Relaxed structures from a DFT study of the reaction Mg(C5H5)2(g) → MgC5H5* + C5H5* (dissociative adsorption; MgC5H5 goes to the N atom and C5H5 to the Ga atom) at two bonded surface atoms (bare Ga and bare N) on clean GaN(10-10)

They can include metastable forms and reference structures, such as a clean host or a free molecule. Learned potentials proposed many of the starting structures, and made any amorphous part.

A slab (C10Ga48H26MgN48), relaxed in r2SCAN+rVV10 with the first 48 atoms held:
133
Lattice="12.7076 0 0 0 10.3482 0 0 0 25" pbc="T T F"
H 0 4.658 6
H 3.177 4.658 6
H 6.354 4.658 6
H 9.531 4.658 6
H 0 9.832 6
H 3.177 9.832 6
H 6.354 9.832 6
H 9.531 9.832 6
H 0 2.281 6.529
H 3.177 2.281 6.529
H 6.354 2.281 6.529
H 9.531 2.281 6.529
H 0 7.455 6.529
H 3.177 7.455 6.529
H 6.354 7.455 6.529
H 9.531 7.455 6.529
Ga 0 0 7.483
Ga 3.177 0 7.483
Ga 6.354 0 7.483
Ga 9.531 0 7.483
N 0 1.949 7.483
N 3.177 1.949 7.483
N 6.354 1.949 7.483
N 9.531 1.949 7.483
Ga 0 5.174 7.483
Ga 3.177 5.174 7.483
Ga 6.354 5.174 7.483
Ga 9.531 5.174 7.483
N 0 7.123 7.483
N 3.177 7.123 7.483
N 6.354 7.123 7.483
N 9.531 7.123 7.483
Ga 1.589 2.587 8.4
Ga 4.765 2.587 8.4
Ga 7.942 2.587 8.4
Ga 11.119 2.587 8.4
N 1.589 4.536 8.4
N 4.765 4.536 8.4
N 7.942 4.536 8.4
N 11.119 4.536 8.4
Ga 1.589 7.761 8.4
Ga 4.765 7.761 8.4
Ga 7.942 7.761 8.4
Ga 11.119 7.761 8.4
N 1.589 9.71 8.4
N 4.765 9.71 8.4
N 7.942 9.71 8.4
N 11.119 9.71 8.4
N 1.573 1.918 10.204
N 4.766 1.927 10.214
N 7.939 1.928 10.225
N 11.126 1.932 10.227
Ga 1.572 5.146 10.225
Ga 4.785 5.144 10.226
N 1.597 7.103 10.224
N 4.772 7.098 10.215
N 7.934 7.099 10.23
N 11.123 7.092 10.225
Ga 1.58 10.305 10.234
Ga 4.772 10.31 10.237
Ga 7.942 10.304 10.245
Ga 11.117 10.312 10.244
Ga 7.937 5.136 10.263
Ga 11.129 5.126 10.265
Ga 0.018 2.585 11.137
Ga 3.154 2.559 11.094
Ga 6.346 2.589 11.107
Ga 9.532 2.585 11.108
N 3.178 4.503 11.091
Ga 0.006 7.753 11.113
Ga 3.202 7.774 11.118
Ga 6.337 7.758 11.145
Ga 9.53 7.757 11.109
N 3.174 9.701 11.124
N 0.026 4.527 11.209
N 6.335 4.528 11.209
N 9.531 4.522 11.184
N 6.356 9.697 11.154
N 9.531 9.696 11.165
N 12.702 9.69 11.156
N 3.141 1.924 12.933
Ga 3.164 5.145 12.887
N 0.015 1.925 13.001
N 6.341 1.924 13.002
N 9.522 1.908 13.003
N 0.016 7.06 13.016
N 3.212 7.08 12.976
N 6.33 7.086 13.022
N 9.538 7.079 13.009
Ga 3.185 10.314 13.02
Ga 0.056 5.111 13.148
Ga 9.539 5.133 13.114
Ga 6.324 5.152 13.144
Ga 0.002 10.316 13.062
Ga 6.328 10.303 13.067
Ga 9.525 10.304 13.09
Ga 4.721 2.678 13.62
Ga 7.935 2.732 13.636
Ga 11.124 2.714 13.629
Ga 1.62 7.889 13.613
Ga 7.932 7.896 13.627
Ga 11.134 7.901 13.634
N 1.596 9.681 13.844
Ga 1.594 2.611 13.9
N 7.93 4.522 13.926
N 11.142 4.506 13.921
Ga 4.764 7.872 13.892
N 4.743 9.729 13.85
N 7.928 9.692 13.883
N 11.126 9.695 13.889
N 1.709 4.526 13.987
N 4.668 4.508 13.965
Mg 3.194 4.722 15.526
H 1.022 0.878 15.576
H 3.67 0.901 15.678
C 1.597 1.751 15.872
H 5.661 8.518 15.936
H 2.994 8.688 16.007
C 3.021 1.67 16.087
C 4.992 7.672 16.07
C 3.581 7.825 16.298
C 1.114 2.806 16.715
C 5.393 6.461 16.707
H 0.081 3.112 16.81
H 6.4 6.07 16.751
C 3.388 2.688 16.957
C 3.13 6.71 17
H 4.386 2.848 17.343
C 4.275 5.883 17.29
C 2.195 3.395 17.351
H 2.124 6.571 17.377
H 4.286 5.017 17.935
H 2.138 4.189 18.082

A slab (C10Ga48H26MgN48), relaxed in r2SCAN+rVV10 with the first 48 atoms held:
133
Lattice="12.7076 0 0 0 10.3482 0 0 0 25" pbc="T T F"
H 0 4.658 6
H 3.177 4.658 6
H 6.354 4.658 6
H 9.531 4.658 6
H 0 9.832 6
H 3.177 9.832 6
H 6.354 9.832 6
H 9.531 9.832 6
H 0 2.281 6.529
H 3.177 2.281 6.529
H 6.354 2.281 6.529
H 9.531 2.281 6.529
H 0 7.455 6.529
H 3.177 7.455 6.529
H 6.354 7.455 6.529
H 9.531 7.455 6.529
Ga 0 0 7.483
Ga 3.177 0 7.483
Ga 6.354 0 7.483
Ga 9.531 0 7.483
N 0 1.949 7.483
N 3.177 1.949 7.483
N 6.354 1.949 7.483
N 9.531 1.949 7.483
Ga 0 5.174 7.483
Ga 3.177 5.174 7.483
Ga 6.354 5.174 7.483
Ga 9.531 5.174 7.483
N 0 7.123 7.483
N 3.177 7.123 7.483
N 6.354 7.123 7.483
N 9.531 7.123 7.483
Ga 1.589 2.587 8.4
Ga 4.765 2.587 8.4
Ga 7.942 2.587 8.4
Ga 11.119 2.587 8.4
N 1.589 4.536 8.4
N 4.765 4.536 8.4
N 7.942 4.536 8.4
N 11.119 4.536 8.4
Ga 1.589 7.761 8.4
Ga 4.765 7.761 8.4
Ga 7.942 7.761 8.4
Ga 11.119 7.761 8.4
N 1.589 9.71 8.4
N 4.765 9.71 8.4
N 7.942 9.71 8.4
N 11.119 9.71 8.4
N 1.583 1.926 10.21
N 4.781 1.918 10.203
N 7.935 1.931 10.225
N 11.117 1.927 10.221
Ga 1.571 5.149 10.224
Ga 4.785 5.148 10.225
N 1.589 7.101 10.223
N 4.76 7.102 10.225
N 7.933 7.096 10.233
N 11.132 7.1 10.237
Ga 1.579 10.307 10.234
Ga 4.775 10.303 10.234
Ga 7.945 10.309 10.242
Ga 11.116 10.303 10.243
Ga 7.934 5.132 10.264
Ga 11.125 5.138 10.263
Ga 0 2.593 11.096
Ga 3.197 2.562 11.08
Ga 6.338 2.589 11.132
Ga 9.526 2.586 11.106
N 3.176 4.506 11.09
Ga 3.17 7.771 11.134
Ga 6.335 7.751 11.143
Ga 9.53 7.757 11.113
N 3.176 9.696 11.112
N 6.362 9.688 11.145
N 12.701 9.692 11.148
N 0.021 4.532 11.211
N 6.333 4.53 11.206
N 9.532 4.523 11.184
Ga 0.024 7.756 11.155
N 9.53 9.696 11.165
N 3.199 1.912 12.911
Ga 3.193 5.155 12.885
N 6.347 1.919 12.994
N 9.534 1.907 13
N 12.701 1.919 12.982
N 3.162 7.084 12.988
N 9.53 7.08 13.012
Ga 3.169 10.305 12.995
Ga 6.354 10.308 13.043
Ga 0.037 5.147 13.149
Ga 6.309 5.121 13.144
Ga 9.527 5.135 13.112
N 0.044 7.087 13.063
N 6.319 7.07 13.053
Ga 0.007 10.303 13.054
Ga 9.531 10.302 13.087
Ga 1.616 2.666 13.573
Ga 7.936 2.718 13.628
Ga 11.118 2.732 13.63
Ga 7.926 7.895 13.64
Ga 11.132 7.896 13.639
Ga 4.756 2.594 13.847
Ga 4.721 7.878 13.783
N 1.592 9.743 13.835
N 4.762 9.703 13.805
N 7.926 4.509 13.92
N 11.136 4.521 13.926
Ga 1.63 7.891 13.882
N 7.933 9.691 13.885
N 11.127 9.692 13.884
N 1.69 4.482 13.964
N 4.664 4.498 13.95
H 4.749 0.753 15.332
Mg 3.233 4.562 15.458
H 3.094 9.469 15.721
C 4.526 1.722 15.804
H 2.29 1.55 15.91
C 3.086 8.446 16.05
C 3.192 2.067 16.227
C 1.919 7.645 16.172
H 0.916 8.048 16.279
C 4.208 7.672 16.354
H 5.222 8.04 16.445
H 6.5 2.396 16.616
C 5.42 2.441 16.66
C 2.342 6.392 16.733
C 3.734 6.415 16.841
H 1.667 5.624 17.096
C 3.292 2.999 17.267
H 4.363 5.658 17.29
C 4.681 3.227 17.525
H 2.467 3.378 17.858
H 5.08 3.882 18.285

A slab (C10Ga48H26MgN48), relaxed in r2SCAN+rVV10 with the first 48 atoms held:
133
Lattice="12.7076 0 0 0 10.3482 0 0 0 25" pbc="T T F"
H 0 4.658 6
H 3.177 4.658 6
H 6.354 4.658 6
H 9.531 4.658 6
H 0 9.832 6
H 3.177 9.832 6
H 6.354 9.832 6
H 9.531 9.832 6
H 0 2.281 6.529
H 3.177 2.281 6.529
H 6.354 2.281 6.529
H 9.531 2.281 6.529
H 0 7.455 6.529
H 3.177 7.455 6.529
H 6.354 7.455 6.529
H 9.531 7.455 6.529
Ga 0 0 7.483
Ga 3.177 0 7.483
Ga 6.354 0 7.483
Ga 9.531 0 7.483
N 0 1.949 7.483
N 3.177 1.949 7.483
N 6.354 1.949 7.483
N 9.531 1.949 7.483
Ga 0 5.174 7.483
Ga 3.177 5.174 7.483
Ga 6.354 5.174 7.483
Ga 9.531 5.174 7.483
N 0 7.123 7.483
N 3.177 7.123 7.483
N 6.354 7.123 7.483
N 9.531 7.123 7.483
Ga 1.589 2.587 8.4
Ga 4.765 2.587 8.4
Ga 7.942 2.587 8.4
Ga 11.119 2.587 8.4
N 1.589 4.536 8.4
N 4.765 4.536 8.4
N 7.942 4.536 8.4
N 11.119 4.536 8.4
Ga 1.589 7.761 8.4
Ga 4.765 7.761 8.4
Ga 7.942 7.761 8.4
Ga 11.119 7.761 8.4
N 1.589 9.71 8.4
N 4.765 9.71 8.4
N 7.942 9.71 8.4
N 11.119 9.71 8.4
N 1.576 1.918 10.206
N 4.765 1.927 10.216
N 7.944 1.927 10.222
N 11.128 1.932 10.227
Ga 1.568 5.147 10.224
Ga 4.783 5.143 10.225
N 1.598 7.104 10.226
N 4.77 7.097 10.215
N 7.934 7.099 10.229
N 11.122 7.093 10.224
Ga 1.58 10.304 10.237
Ga 4.772 10.309 10.238
Ga 7.943 10.304 10.246
Ga 11.119 10.313 10.246
Ga 7.935 5.137 10.262
Ga 11.126 5.127 10.263
Ga 0.02 2.584 11.14
Ga 3.152 2.557 11.099
Ga 6.353 2.589 11.098
Ga 9.537 2.585 11.109
N 3.175 4.501 11.089
Ga 0.004 7.757 11.111
Ga 3.202 7.777 11.121
Ga 6.337 7.757 11.144
Ga 9.529 7.759 11.108
N 3.175 9.703 11.131
N 0.022 4.526 11.203
N 6.333 4.527 11.208
N 9.528 4.523 11.181
N 6.356 9.695 11.154
N 9.532 9.697 11.166
N 12.704 9.694 11.162
Ga 3.155 5.146 12.881
N 0.022 1.928 13.001
N 3.143 1.921 12.953
N 6.356 1.919 12.988
N 9.531 1.91 13.005
N 0.01 7.066 13.01
N 3.214 7.08 12.982
N 6.33 7.085 13.017
N 9.536 7.081 13.006
Ga 3.19 10.31 13.033
Ga 0.041 5.119 13.137
Ga 9.533 5.136 13.108
Ga 6.32 5.152 13.144
Ga 0.004 10.321 13.075
Ga 6.331 10.299 13.069
Ga 9.526 10.306 13.092
Ga 4.738 2.678 13.581
Ga 7.942 2.733 13.633
Ga 11.134 2.721 13.636
Ga 1.615 7.884 13.61
Ga 7.932 7.896 13.626
Ga 11.13 7.905 13.634
N 1.599 9.673 13.849
Ga 1.592 2.625 13.912
N 7.925 4.523 13.925
N 11.132 4.515 13.911
Ga 4.769 7.87 13.898
N 4.747 9.727 13.86
N 7.93 9.69 13.886
N 11.125 9.698 13.893
N 1.688 4.541 13.971
N 4.658 4.495 13.958
H 1.89 0.763 15.487
Mg 3.143 4.714 15.5
C 1.744 1.775 15.868
H 5.712 8.493 15.933
H 12.226 1.852 16.052
C 5.081 7.617 16.061
H 3.057 8.57 16.175
C 0.479 2.259 16.344
C 3.684 7.709 16.374
H 6.569 6.011 16.526
H 3.803 2.245 16.636
C 2.754 2.519 16.586
C 5.554 6.378 16.587
C 3.308 6.538 17.033
C 0.694 3.294 17.234
C 4.492 5.724 17.188
C 2.093 3.437 17.414
H 2.335 6.355 17.471
H 12.64 3.893 17.714
H 4.566 4.791 17.733
H 2.556 4.087 18.144

A slab (C10Ga48H26MgN48), relaxed in r2SCAN+rVV10 with the first 48 atoms held:
133
Lattice="12.7076 0 0 0 10.3482 0 0 0 25" pbc="T T F"
H 0 4.658 6
H 3.177 4.658 6
H 6.354 4.658 6
H 9.531 4.658 6
H 0 9.832 6
H 3.177 9.832 6
H 6.354 9.832 6
H 9.531 9.832 6
H 0 2.281 6.529
H 3.177 2.281 6.529
H 6.354 2.281 6.529
H 9.531 2.281 6.529
H 0 7.455 6.529
H 3.177 7.455 6.529
H 6.354 7.455 6.529
H 9.531 7.455 6.529
Ga 0 0 7.483
Ga 3.177 0 7.483
Ga 6.354 0 7.483
Ga 9.531 0 7.483
N 0 1.949 7.483
N 3.177 1.949 7.483
N 6.354 1.949 7.483
N 9.531 1.949 7.483
Ga 0 5.174 7.483
Ga 3.177 5.174 7.483
Ga 6.354 5.174 7.483
Ga 9.531 5.174 7.483
N 0 7.123 7.483
N 3.177 7.123 7.483
N 6.354 7.123 7.483
N 9.531 7.123 7.483
Ga 1.589 2.587 8.4
Ga 4.765 2.587 8.4
Ga 7.942 2.587 8.4
Ga 11.119 2.587 8.4
N 1.589 4.536 8.4
N 4.765 4.536 8.4
N 7.942 4.536 8.4
N 11.119 4.536 8.4
Ga 1.589 7.761 8.4
Ga 4.765 7.761 8.4
Ga 7.942 7.761 8.4
Ga 11.119 7.761 8.4
N 1.589 9.71 8.4
N 4.765 9.71 8.4
N 7.942 9.71 8.4
N 11.119 9.71 8.4
N 1.599 1.932 10.22
N 4.765 1.922 10.206
N 7.931 1.932 10.22
N 11.119 1.925 10.222
Ga 1.593 5.126 10.248
Ga 4.765 5.138 10.231
Ga 7.938 5.126 10.248
Ga 11.119 5.131 10.244
N 1.592 7.093 10.223
N 4.765 7.098 10.219
N 7.939 7.094 10.223
N 11.119 7.099 10.223
Ga 1.588 10.319 10.243
Ga 4.765 10.316 10.233
Ga 7.942 10.319 10.243
Ga 11.119 10.309 10.249
Ga 0.007 2.581 11.108
Ga 9.524 2.581 11.108
Ga 0.002 7.763 11.107
Ga 3.18 7.756 11.106
Ga 6.351 7.756 11.106
Ga 9.529 7.763 11.107
Ga 3.208 2.573 11.15
Ga 6.322 2.573 11.15
N 0.001 4.52 11.159
N 3.2 4.522 11.171
N 6.331 4.522 11.171
N 9.53 4.52 11.158
N 0.004 9.698 11.167
N 3.184 9.69 11.158
N 6.346 9.69 11.158
N 9.526 9.698 11.167
Ga 3.161 0.011 13.03
Ga 6.369 0.011 13.031
N 3.204 1.938 12.982
N 6.327 1.938 12.982
N 9.535 1.906 13.002
N 12.704 1.906 13.002
Ga 3.17 5.098 13.046
Ga 6.36 5.098 13.046
N 0.006 7.082 12.998
N 3.187 7.065 13.003
N 6.344 7.065 13.003
N 9.525 7.082 12.998
Ga -0.001 5.13 13.077
Ga 9.532 5.13 13.077
Ga 0.002 10.311 13.095
Ga 9.529 10.311 13.095
Ga 1.614 2.704 13.618
Ga 7.917 2.704 13.618
Ga 11.119 2.73 13.635
Ga 1.597 7.903 13.633
Ga 7.934 7.903 13.633
Ga 11.119 7.896 13.634
Ga 4.766 7.882 13.662
N 1.587 4.505 13.867
N 7.944 4.505 13.867
N 11.119 4.523 13.89
N 1.609 9.696 13.89
N 4.765 9.702 13.899
N 7.921 9.696 13.89
N 11.119 9.686 13.896
N 4.765 4.519 14.021
Ga 4.765 2.458 14.286
H 4.766 6.242 15.3
C 4.766 5.113 15.379
Mg 4.764 0.186 15.79
H 2.56 4.91 15.944
H 6.972 4.905 15.942
C 3.584 4.849 16.284
C 5.949 4.846 16.282
H 6.054 7.825 16.834
H 3.367 7.896 16.856
C 4.027 8.691 17.177
C 5.441 8.654 17.163
C 4.039 4.62 17.53
C 5.495 4.618 17.529
C 3.624 9.928 17.74
C 5.919 9.869 17.716
H 6.955 10.135 17.862
H 2.606 10.247 17.906
C 4.795 0.301 18.09
H 3.425 4.462 18.407
H 6.109 4.457 18.405
H 4.824 1.276 18.553
